Relaxed point defects in Cu2ZnGeTe3S (P1)

Each is one defect in a periodic cell, named by the atoms that it adds and removes. Nearby atoms may have rearranged, and its site needn't be the most stable one. Unless it was free, the lattice is the bulk crystal's, which may come from another functional.

One Cu vacancy (Cu15Ge8S8Te24Zn8), relaxed in r2SCAN:
63
Lattice="11.7019 -0.0387 0.0401 -5.8123 -11.6731 -0.0792 -11.6462 -29.2523 -11.7881" pbc="T T T"
Ge -8.782 -38.172 -11.798
Ge -8.829 -32.258 -11.77
Ge -14.615 -38.092 -11.738
Cu -5.667 -35.026 -11.663
Cu -11.484 -34.94 -11.679
Ge -3.002 -32.354 -11.685
Cu -5.656 -29.141 -11.634
S -10.159 -33.592 -10.384
Te -13.008 -36.552 -10.311
Te -7.219 -36.632 -10.306
S -4.365 -33.685 -10.345
Te -7.214 -30.768 -10.281
Te -1.406 -30.827 -10.339
S -4.337 -27.789 -10.328
S -10.116 -27.697 -10.341
Cu -11.487 -32.291 -9.065
Cu -5.622 -32.35 -9.007
Zn -2.962 -29.181 -8.993
Zn -8.824 -29.073 -8.992
Cu -5.619 -26.494 -8.973
Cu 0.25 -26.503 -8.97
Zn -8.858 -23.274 -8.92
Zn -3.012 -23.289 -8.928
Te -7.237 -27.704 -7.4
Te -1.393 -27.731 -7.426
Te -4.323 -24.951 -7.375
Te -10.181 -24.936 -7.388
Te -1.425 -21.883 -7.359
Te -7.261 -21.842 -7.392
Te -4.342 -19.095 -7.388
Te 1.51 -19.136 -7.348
Ge -5.904 -23.493 -5.861
Ge -5.912 -17.651 -5.859
Ge -0.043 -23.511 -5.835
Cu -8.6 -20.332 -5.788
Cu -2.758 -20.337 -5.779
Ge -0.057 -17.686 -5.821
Cu -2.759 -14.5 -5.729
Cu 3.114 -14.522 -5.728
S -7.267 -18.982 -4.494
S -1.421 -19.01 -4.461
Te -4.287 -21.977 -4.405
Te 1.552 -21.987 -4.377
Te -4.329 -16.124 -4.382
Te 1.543 -16.15 -4.375
S 4.417 -13.169 -4.403
S -1.452 -13.148 -4.415
Cu -2.722 -17.713 -3.133
Cu 3.138 -17.735 -3.105
Zn -0.09 -14.512 -3.053
Cu -2.777 -11.903 -3.051
Zn -5.903 -14.449 -3.031
Cu 3.153 -11.845 -3.036
Zn -0.11 -8.663 -3.022
Zn 5.688 -8.72 -2.958
Te 1.503 -13.106 -1.513
Te -1.44 -10.319 -1.496
Te 7.336 -7.279 -1.462
Te 1.475 -7.241 -1.478
Te -1.461 -4.477 -1.48
Te 4.394 -4.507 -1.455
Te -4.416 -13.01 -1.443
Te 4.481 -10.406 -1.391
